Relaxed structures from a DFT study of S on As's site at the As core of the 30° Shockley partial in GaAs (F-43m)

They can include metastable forms and reference structures, such as a clean host or a free molecule. Learned potentials proposed many of the starting structures, and made any amorphous part.

The defect in the dipole's cell (As287Ga288S), relaxed in r2SCAN:
576
Lattice="21.4436 -19.6645 0.9696 20.3312 19.6645 -0.8532 0 0 16.0337" pbc="T T T"
As 12.496 9.404 -0.363
Ga 28.729 10.257 -0.281
As 17.187 6.126 -0.187
As 24.154 6.13 -0.153
Ga 19.508 6.939 -0.154
Ga 26.46 6.952 -0.204
As 19.49 9.395 -0.166
As 26.433 9.406 -0.207
Ga 14.829 10.212 -0.236
Ga 21.808 10.213 -0.159
As 14.857 12.675 -0.207
Ga 17.242 3.671 -0.12
Ga 24.217 3.676 -0.099
As 21.819 12.67 -0.122
Ga 17.188 13.486 -0.134
Ga 24.133 13.492 -0.146
As 24.174 15.948 -0.07
As 17.255 15.943 -0.046
Ga 19.587 16.776 -0.02
As 12.764 -0.436 0.143
Ga 15.064 0.403 0.06
Ga 26.862 -2.858 0.236
Ga 12.936 -2.882 0.286
As 31.644 -3.586 0.395
Ga 10.683 -6.128 0.491
Ga 31.625 -6.069 0.494
As 10.647 -3.673 0.524
As 8.389 -6.968 0.607
Ga 6.156 -2.892 0.741
Ga 33.999 -2.809 0.861
As 6.35 -0.435 0.875
Ga 4.057 0.419 0.95
As 41.218 -0.425 1.101
Ga 38.932 0.413 1.165
As 4.246 2.875 1.201
As 34.163 -0.367 1.287
Ga 6.602 3.668 1.266
As 6.648 6.134 1.358
Ga 34.489 3.75 1.508
As 34.528 6.192 1.539
Ga 8.988 6.928 1.55
Ga 11.33 10.252 1.614
As 11.391 2.789 1.685
As 32.191 2.996 1.678
As 13.679 6.115 1.721
Ga 29.909 7.008 1.674
As 29.891 9.447 1.696
Ga 13.713 3.649 1.801
As 27.622 6.141 1.791
Ga 16.006 6.936 1.803
As 15.998 9.397 1.782
As 22.963 9.393 1.842
Ga 18.323 10.211 1.835
Ga 25.273 10.212 1.808
As 25.27 12.663 1.845
As 18.426 2.855 1.904
As 25.382 2.858 1.909
Ga 20.738 3.67 1.916
Ga 27.679 3.684 1.851
As 20.677 6.124 1.858
Ga 22.99 6.939 1.851
As 18.343 12.67 1.872
Ga 20.664 13.49 1.89
As 23.219 -0.419 2.043
As 30.043 -0.408 1.954
Ga 18.558 0.404 2.039
Ga 25.519 0.404 2.007
As 20.72 15.948 1.975
Ga 23.041 16.784 1.957
As 16.26 -0.418 2.07
Ga 11.529 0.349 2.134
As 18.733 -16.788 2.212
Ga 21.047 -15.958 2.176
As 21.044 -3.684 2.187
Ga 16.391 -2.869 2.204
Ga 23.356 -2.871 2.189
As 21.111 -13.502 2.255
Ga 16.5 -12.667 2.314
Ga 23.432 -12.684 2.262
As 16.505 -10.217 2.336
As 23.454 -10.227 2.29
Ga 18.814 -9.404 2.292
Ga 25.78 -9.416 2.332
As 18.791 -6.952 2.273
As 25.771 -6.958 2.306
Ga 14.152 -6.144 2.344
Ga 21.103 -6.138 2.257
As 14.097 -3.695 2.291
As 28.054 -3.679 2.283
Ga 30.374 -2.822 2.321
Ga 11.87 -9.41 2.448
Ga 28.096 -6.136 2.377
Ga 32.169 0.655 2.381
As 30.452 -10.259 2.479
As 11.849 -6.964 2.466
As 32.794 -6.935 2.534
Ga 7.243 -6.177 2.64
Ga 9.531 -2.85 2.6
As 7.259 -3.741 2.715
Ga 35.135 -6.152 2.755
As 35.191 -3.692 2.844
Ga 37.547 -2.891 2.935
As 2.874 -0.414 2.943
Ga 7.495 0.406 2.917
Ga 0.579 0.418 3.013
As 37.788 -0.437 3.15
As 9.63 -0.55 3.307
Ga 35.505 0.367 3.253
As 7.756 2.849 3.287
As 35.617 2.856 3.464
Ga 10.136 3.586 3.603
As 10.156 6.074 3.591
Ga 33.378 7.002 3.558
As 12.493 9.404 3.647
Ga 31.085 3.852 3.691
As 31.05 6.266 3.681
Ga 12.485 6.926 3.696
Ga 28.735 10.224 3.726
As 14.93 2.836 3.838
As 28.842 2.863 3.842
As 17.188 6.125 3.822
Ga 26.462 6.948 3.802
As 19.488 9.394 3.842
As 26.431 9.398 3.8
Ga 14.824 10.217 3.773
Ga 21.805 10.21 3.85
As 14.848 12.682 3.804
As 21.913 2.853 3.93
Ga 17.243 3.67 3.889
Ga 24.216 3.67 3.907
As 24.156 6.124 3.853
Ga 19.508 6.938 3.855
As 21.813 12.667 3.886
Ga 17.18 13.488 3.878
Ga 24.125 13.49 3.862
As 24.166 15.946 3.942
As 19.754 -0.416 4.046
Ga 22.051 0.4 4.033
Ga 28.914 0.382 3.978
As 17.237 15.946 3.974
Ga 19.567 16.778 3.991
As 12.846 -0.439 4.146
As 26.628 -0.421 4.054
Ga 15.124 0.387 4.086
As 22.192 -16.784 4.172
Ga 17.579 -15.963 4.232
Ga 24.524 -15.958 4.181
As 17.572 -3.688 4.206
As 24.533 -3.691 4.217
Ga 19.873 -2.868 4.178
As 17.642 -13.504 4.302
As 24.591 -13.501 4.266
Ga 19.953 -12.683 4.266
Ga 26.926 -12.694 4.326
As 19.969 -10.226 4.293
As 26.955 -10.229 4.349
Ga 15.348 -9.407 4.35
Ga 22.286 -9.411 4.29
As 15.325 -6.961 4.333
As 22.269 -6.956 4.27
Ga 17.629 -6.139 4.276
Ga 24.59 -6.146 4.294
Ga 12.947 -2.886 4.31
Ga 26.851 -2.866 4.252
As 13.043 -10.225 4.427
As 29.3 -6.934 4.407
As 31.66 -3.584 4.399
Ga 29.288 -9.409 4.457
Ga 10.713 -6.206 4.519
Ga 31.63 -6.068 4.5
As 10.684 -3.78 4.538
As 8.398 -7.001 4.615
Ga 6.142 -2.877 4.742
Ga 34.039 -2.846 4.854
As 6.26 -0.412 4.883
Ga 32.252 0.651 4.865
Ga 3.995 0.426 4.987
As 41.17 -0.42 5.117
Ga 38.877 0.414 5.199
As 4.227 2.882 5.217
As 34.375 -0.432 5.282
Ga 6.582 3.691 5.276
As 6.639 6.149 5.377
Ga 34.51 3.756 5.484
As 34.534 6.196 5.543
As 32.227 2.976 5.641
Ga 8.985 6.929 5.556
Ga 11.327 10.254 5.623
As 11.376 2.767 5.683
As 13.673 6.102 5.726
Ga 29.903 7.004 5.715
As 29.893 9.437 5.72
Ga 13.709 3.631 5.8
Ga 27.67 3.683 5.83
As 27.616 6.138 5.8
Ga 16.002 6.929 5.809
As 15.994 9.39 5.787
As 22.96 9.388 5.849
Ga 18.32 10.204 5.842
Ga 25.269 10.2 5.815
As 30.24 -0.351 5.949
As 18.439 2.855 5.91
As 25.374 2.855 5.918
Ga 20.747 3.671 5.924
As 20.68 6.124 5.865
Ga 22.992 6.936 5.857
As 25.26 12.649 5.851
As 18.338 12.662 5.878
Ga 20.657 13.484 5.897
Ga 18.616 0.406 6.047
Ga 25.481 0.401 6.044
As 20.706 15.941 5.98
Ga 23.019 16.779 5.96
As 16.34 -0.427 6.071
As 23.191 -0.423 6.067
Ga 11.618 0.337 6.148
As 18.718 -16.786 6.224
Ga 21.035 -15.956 6.186
As 21.041 -3.686 6.198
Ga 16.421 -2.878 6.212
Ga 23.352 -2.874 6.201
As 21.105 -13.5 6.263
Ga 16.505 -12.665 6.32
Ga 23.428 -12.679 6.27
As 16.506 -10.217 6.346
As 23.453 -10.222 6.298
Ga 18.814 -9.404 6.302
Ga 25.781 -9.41 6.342
As 18.79 -6.952 6.284
As 25.778 -6.949 6.314
Ga 21.101 -6.139 6.267
As 14.136 -3.721 6.286
As 28.076 -3.659 6.289
Ga 30.402 -2.785 6.319
Ga 14.173 -6.168 6.351
Ga 28.106 -6.122 6.384
As 30.45 -10.258 6.489
Ga 11.89 -9.471 6.459
As 11.891 -7.046 6.468
As 32.79 -6.933 6.545
Ga 7.233 -6.205 6.634
Ga 9.547 -3.029 6.597
As 7.233 -3.767 6.712
Ga 35.13 -6.149 6.775
As 35.175 -3.689 6.88
Ga 7.334 0.415 6.94
Ga 37.525 -2.877 6.956
As 2.812 -0.419 6.954
Ga 0.544 0.424 7.017
As 9.516 -0.629 7.192
As 37.708 -0.416 7.2
Ga 35.411 0.446 7.338
As 7.753 2.84 7.287
As 35.597 2.906 7.485
Ga 10.149 3.583 7.609
As 10.154 6.07 7.595
Ga 33.379 6.978 7.577
Ga 31.085 3.728 7.68
As 31.071 6.178 7.683
Ga 12.485 6.925 7.699
As 12.492 9.401 7.652
Ga 28.726 10.228 7.733
As 14.944 2.844 7.838
As 28.812 2.884 7.843
As 17.192 6.128 7.828
Ga 26.457 6.939 7.813
As 26.428 9.39 7.809
Ga 14.826 10.211 7.78
As 14.852 12.673 7.81
Ga 28.997 0.439 7.915
As 21.914 2.852 7.942
Ga 17.255 3.675 7.891
Ga 24.218 3.672 7.919
As 24.151 6.124 7.864
Ga 19.511 6.939 7.862
As 19.487 9.394 7.851
Ga 21.803 10.208 7.858
As 21.806 12.663 7.894
Ga 17.183 13.484 7.883
Ga 24.117 13.481 7.866
As 24.142 15.935 7.943
As 26.695 -0.409 8.034
As 17.244 15.942 7.973
Ga 19.571 16.776 8
As 12.952 -0.462 8.096
As 19.748 -0.418 8.082
Ga 15.2 0.401 8.054
Ga 22.04 0.399 8.062
As 22.181 -16.78 8.181
Ga 17.577 -15.956 8.248
Ga 24.511 -15.947 8.19
As 17.577 -3.692 8.226
As 24.54 -3.684 8.225
Ga 19.876 -2.87 8.194
As 17.639 -13.499 8.315
As 24.584 -13.493 8.276
Ga 19.952 -12.681 8.277
Ga 26.92 -12.688 8.342
As 19.97 -10.224 8.304
Ga 22.287 -9.408 8.301
As 22.272 -6.952 8.28
Ga 17.63 -6.144 8.292
Ga 24.594 -6.141 8.303
Ga 12.989 -2.917 8.292
Ga 26.86 -2.858 8.254
As 26.951 -10.225 8.362
Ga 15.346 -9.419 8.365
As 15.327 -6.97 8.353
As 29.296 -6.935 8.418
As 31.644 -3.585 8.412
As 13.042 -10.246 8.459
Ga 29.286 -9.41 8.466
Ga 10.736 -6.306 8.49
Ga 31.625 -6.068 8.511
As 10.759 -3.9 8.49
As 8.395 -7.004 8.614
Ga 6.11 -2.898 8.735
Ga 34 -2.808 8.879
As 6.142 -0.427 8.89
Ga 3.903 0.442 8.991
As 41.192 -0.424 9.132
Ga 38.913 0.414 9.19
As 4.218 2.885 9.222
As 34.168 -0.365 9.304
Ga 6.586 3.676 9.283
As 6.638 6.137 9.387
Ga 34.49 3.749 9.532
As 34.528 6.19 9.57
Ga 8.984 6.922 9.564
Ga 11.328 10.25 9.63
As 11.426 2.8 9.681
As 32.191 2.995 9.698
As 13.687 6.125 9.73
Ga 29.909 6.999 9.693
As 29.893 9.437 9.715
As 9.572 -0.63 9.754
Ga 13.74 3.665 9.801
As 27.621 6.136 9.81
Ga 16.013 6.941 9.816
As 15.999 9.4 9.798
Ga 25.272 10.206 9.821
As 18.432 2.856 9.92
As 25.381 2.857 9.928
Ga 20.743 3.671 9.933
Ga 27.679 3.68 9.87
As 20.679 6.124 9.875
Ga 22.991 6.938 9.868
As 22.962 9.392 9.858
Ga 18.324 10.211 9.852
As 18.34 12.669 9.89
As 25.267 12.657 9.852
Ga 20.66 13.487 9.908
As 30.044 -0.408 9.972
Ga 11.762 0.379 10.036
Ga 25.519 0.403 10.03
As 20.708 15.944 9.993
Ga 23.023 16.778 9.971
As 16.296 -0.421 10.104
As 23.218 -0.419 10.072
Ga 18.585 0.406 10.074
As 18.723 -16.787 10.232
Ga 21.035 -15.954 10.198
As 21.045 -3.685 10.212
Ga 16.418 -2.873 10.225
Ga 23.357 -2.871 10.211
As 21.105 -13.499 10.274
Ga 16.5 -12.668 10.336
Ga 23.426 -12.68 10.284
As 23.451 -10.224 10.31
Ga 18.814 -9.405 10.314
As 18.793 -6.953 10.298
As 25.769 -6.956 10.325
Ga 21.104 -6.138 10.278
As 14.131 -3.714 10.303
As 28.052 -3.678 10.301
Ga 30.373 -2.821 10.338
As 16.505 -10.219 10.362
Ga 25.777 -9.414 10.355
Ga 14.166 -6.164 10.363
Ga 28.095 -6.135 10.395
Ga 9.565 -3.006 10.417
Ga 32.171 0.655 10.399
As 30.45 -10.263 10.496
Ga 11.884 -9.452 10.485
As 11.876 -7.017 10.505
As 32.793 -6.937 10.551
Ga 7.241 -6.193 10.634
As 7.255 -3.751 10.689
Ga 35.134 -6.153 10.773
Ga 7.5 0.391 10.783
As 35.189 -3.693 10.863
Ga 37.544 -2.892 10.957
As 2.816 -0.422 10.992
Ga 0.538 0.422 11.056
As 37.786 -0.438 11.18
Ga 35.504 0.364 11.278
As 7.8 2.813 11.274
As 35.617 2.853 11.487
Ga 10.171 3.58 11.609
As 10.163 6.067 11.601
Ga 33.377 7.007 11.593
Ga 31.085 3.853 11.711
As 31.05 6.268 11.703
Ga 12.491 6.926 11.709
As 12.494 9.403 11.662
Ga 28.738 10.233 11.739
As 14.93 2.851 11.85
As 17.189 6.126 11.837
Ga 26.463 6.953 11.819
As 26.433 9.405 11.816
Ga 14.826 10.217 11.79
As 14.848 12.682 11.822
As 21.912 2.854 11.95
As 28.842 2.865 11.862
Ga 17.249 3.671 11.904
Ga 24.216 3.672 11.926
As 24.157 6.127 11.871
Ga 19.51 6.939 11.872
As 19.491 9.395 11.859
Ga 21.808 10.212 11.866
As 21.819 12.669 11.901
Ga 17.181 13.487 11.898
Ga 24.133 13.49 11.872
As 24.177 15.947 11.943
Ga 28.916 0.383 11.997
As 17.239 15.945 11.994
Ga 19.57 16.776 12.015
As 12.796 -0.445 12.124
As 19.746 -0.415 12.09
As 26.631 -0.42 12.075
Ga 15.092 0.404 12.073
Ga 22.046 0.402 12.064
As 22.184 -16.781 12.193
Ga 24.517 -15.952 12.203
As 17.571 -3.685 12.24
As 24.534 -3.69 12.238
Ga 19.873 -2.867 12.204
Ga 17.577 -15.963 12.254
As 17.642 -13.505 12.324
As 24.586 -13.497 12.288
Ga 19.952 -12.683 12.288
As 19.97 -10.227 12.315
Ga 22.286 -9.411 12.312
As 22.27 -6.956 12.291
Ga 17.628 -6.137 12.302
Ga 24.59 -6.144 12.314
Ga 12.958 -2.894 12.29
Ga 26.852 -2.866 12.271
Ga 26.925 -12.697 12.354
As 26.954 -10.231 12.371
Ga 15.347 -9.404 12.376
As 15.323 -6.956 12.367
As 29.299 -6.936 12.424
As 31.659 -3.585 12.417
As 13.042 -10.219 12.479
Ga 29.288 -9.412 12.475
Ga 10.696 -6.165 12.493
Ga 31.63 -6.07 12.517
As 10.671 -3.71 12.473
As 8.395 -6.986 12.621
Ga 6.157 -2.885 12.729
As 6.36 -0.425 12.837
Ga 34.037 -2.848 12.873
Ga 32.252 0.651 12.884
Ga 4.06 0.418 12.958
As 41.167 -0.423 13.163
Ga 38.875 0.413 13.233
As 4.251 2.873 13.222
As 34.373 -0.435 13.303
Ga 6.616 3.649 13.284
As 6.653 6.119 13.389
Ga 34.51 3.755 13.506
As 34.536 6.195 13.568
Ga 8.991 6.922 13.569
Ga 11.329 10.251 13.639
As 11.382 2.781 13.708
As 32.227 2.976 13.66
As 13.674 6.108 13.743
Ga 29.904 7.019 13.733
As 29.889 9.458 13.739
Ga 13.717 3.641 13.819
Ga 27.671 3.69 13.847
As 27.618 6.147 13.818
Ga 16.005 6.931 13.825
As 15.997 9.392 13.804
Ga 25.278 10.217 13.832
As 18.429 2.857 13.93
As 25.376 2.859 13.936
Ga 20.742 3.671 13.943
As 20.68 6.126 13.884
Ga 22.993 6.942 13.875
As 22.967 9.397 13.867
Ga 18.324 10.207 13.86
As 18.347 12.665 13.895
As 25.276 12.671 13.865
Ga 20.669 13.488 13.914
As 30.241 -0.352 13.967
As 20.73 15.945 13.995
Ga 23.052 16.781 13.974
As 16.251 -0.413 14.102
As 23.194 -0.421 14.088
Ga 11.635 0.361 14.129
Ga 18.556 0.406 14.071
Ga 25.484 0.405 14.063
As 18.719 -16.788 14.244
Ga 21.037 -15.957 14.209
As 21.041 -3.686 14.22
Ga 16.393 -2.865 14.231
Ga 23.351 -2.872 14.221
S 9.518 -0.615 14.224
As 21.106 -13.501 14.284
Ga 16.506 -12.663 14.341
Ga 23.428 -12.68 14.293
As 23.455 -10.223 14.318
Ga 18.815 -9.403 14.322
As 18.791 -6.951 14.306
As 25.779 -6.949 14.332
Ga 21.102 -6.139 14.287
As 14.098 -3.69 14.311
As 28.077 -3.66 14.306
Ga 30.402 -2.785 14.337
As 16.506 -10.215 14.369
Ga 25.782 -9.409 14.361
Ga 14.15 -6.141 14.37
Ga 28.108 -6.123 14.401
As 30.452 -10.264 14.503
Ga 11.867 -9.398 14.486
As 11.843 -6.946 14.499
Ga 9.545 -2.927 14.525
As 32.791 -6.936 14.562
Ga 7.25 -6.173 14.648
As 7.252 -3.724 14.716
Ga 35.13 -6.151 14.793
As 35.176 -3.69 14.898
Ga 7.499 0.388 14.905
Ga 37.527 -2.88 14.975
As 2.901 -0.419 14.959
Ga 0.606 0.418 15.032
As 37.704 -0.419 15.225
As 7.809 2.817 15.302
Ga 35.409 0.444 15.359
As 35.6 2.902 15.503
Ga 10.175 3.6 15.65
As 10.161 6.081 15.613
Ga 33.372 6.999 15.588
Ga 31.085 3.733 15.696
As 31.07 6.186 15.699
Ga 12.491 6.928 15.722
Ga 28.999 0.442 15.931
As 14.922 2.85 15.865
As 28.813 2.887 15.859
As 26.699 -0.409 16.049
As 21.912 2.855 15.959
As 19.728 -0.416 16.087
Ga 22.027 0.401 16.073
As 22.201 -16.784 16.194
Ga 24.534 -15.961 16.204
As 17.558 -3.685 16.24
As 24.543 -3.684 16.242
Ga 19.862 -2.868 16.208
Ga 17.58 -15.958 16.266
As 17.642 -13.5 16.332
As 24.595 -13.504 16.291
Ga 19.953 -12.682 16.295
As 19.973 -10.225 16.321
Ga 22.289 -9.409 16.318
As 22.275 -6.953 16.296
Ga 17.62 -6.137 16.305
Ga 24.596 -6.14 16.319
Ga 26.93 -12.698 16.351
As 26.956 -10.233 16.373
Ga 15.34 -9.405 16.379
As 15.313 -6.954 16.367
As 29.297 -6.937 16.433
As 13.031 -10.217 16.466
Ga 29.288 -9.413 16.481
